Relaxed structures: Fm-3m Ag(100) on I41md NbP(001)

5 cells of Ag(100) on 4 of NbP(001), with [031] along [010]; the film is strained by +3.3% and +3.3% in the plane and −4.6% along its normal. The learned potential PET-MAD placed the film on the substrate, for up to three pairs of terminations. DFT then relaxed up to 6 Å on each side of the interface, with the rest of the substrate held and the rest of the film rigid, and the same atoms of each slab alone.

The interface (Ag30Nb20P20), relaxed in r2SCAN+rVV10:
70
Lattice="6.6686 0 0 0 6.6686 0 0 0 38.4" pbc="T T F"
P 1.668 1.659 7.118
P 5.002 1.659 7.118
P 1.668 4.993 7.118
P 5.002 4.993 7.118
Nb 0.003 3.326 8.001
Nb 3.338 3.326 8.001
Nb 0.003 6.66 8.001
Nb 3.338 6.66 8.001
P 0.002 1.66 9.937
P 3.336 1.66 9.937
P 0.002 4.994 9.937
P 3.336 4.994 9.937
Nb 1.668 3.328 10.903
Nb 5.003 3.328 10.903
Nb 1.668 6.662 10.903
Nb 5.003 6.662 10.903
P 0 0 12.793
P 3.334 0 12.793
P 0 3.334 12.793
P 3.334 3.334 12.793
Nb 1.667 1.667 13.736
Nb 5.002 1.667 13.736
Nb 1.667 5.002 13.736
Nb 5.002 5.002 13.736
P 1.665 3.333 15.637
P 4.996 3.33 15.636
P 1.663 6.665 15.637
P 4.997 6.663 15.637
Nb 3.329 1.663 16.588
Nb 6.664 1.664 16.582
Nb 3.33 4.996 16.593
Nb 6.664 4.995 16.586
P 1.654 1.66 18.505
P 4.993 1.658 18.501
P 1.663 4.982 18.517
P 5.003 4.971 18.511
Nb 6.662 6.659 19.344
Nb 3.323 3.309 19.402
Nb 6.659 3.317 19.388
Nb 3.337 6.65 19.374
Ag 2.269 1.438 21.527
Ag 5.126 2.209 21.519
Ag 4.318 5.069 21.545
Ag 1.499 4.22 21.587
Ag 6.652 6.542 22.008
Ag 3.324 3.215 23.541
Ag 4.543 0.528 23.624
Ag 0.61 1.992 23.636
Ag 5.998 4.428 23.626
Ag 2.104 5.939 23.625
Ag 1.345 3.92 25.545
Ag 6.648 6.544 25.479
Ag 2.618 1.25 25.557
Ag 5.284 2.516 25.561
Ag 4.009 5.19 25.553
Ag 4.647 0.549 27.477
Ag 0.645 1.883 27.477
Ag 3.313 3.216 27.477
Ag 5.98 4.55 27.477
Ag 1.979 5.884 27.477
Ag 2.643 1.215 29.433
Ag 5.311 2.549 29.433
Ag 1.309 3.882 29.433
Ag 3.977 5.216 29.433
Ag 6.644 6.55 29.433
Ag 4.641 0.549 31.338
Ag 0.64 1.883 31.338
Ag 3.308 3.217 31.338
Ag 5.975 4.551 31.338
Ag 1.974 5.884 31.338

The strained slab of Fm-3m Ag(100) alone (Ag30), relaxed in r2SCAN+rVV10:
30
Lattice="6.6686 0 0 0 6.6686 0 0 0 23.04" pbc="T T F"
Ag 2.625 1.178 6.69
Ag 5.292 2.512 6.69
Ag 1.291 3.846 6.69
Ag 3.958 5.18 6.69
Ag 6.626 6.513 6.69
Ag 4.628 0.51 8.595
Ag 0.626 1.844 8.595
Ag 3.294 3.178 8.595
Ag 5.961 4.512 8.595
Ag 1.96 5.845 8.595
Ag 2.628 1.176 10.551
Ag 5.296 2.51 10.551
Ag 1.295 3.844 10.551
Ag 3.962 5.178 10.551
Ag 6.63 6.511 10.551
Ag 4.63 0.51 12.489
Ag 0.629 1.843 12.489
Ag 3.297 3.177 12.489
Ag 5.964 4.511 12.489
Ag 1.963 5.845 12.489
Ag 2.627 1.176 14.445
Ag 5.294 2.509 14.445
Ag 1.293 3.843 14.445
Ag 3.96 5.177 14.445
Ag 6.628 6.511 14.445
Ag 4.625 0.51 16.35
Ag 0.624 1.844 16.35
Ag 3.291 3.178 16.35
Ag 5.959 4.511 16.35
Ag 1.957 5.845 16.35
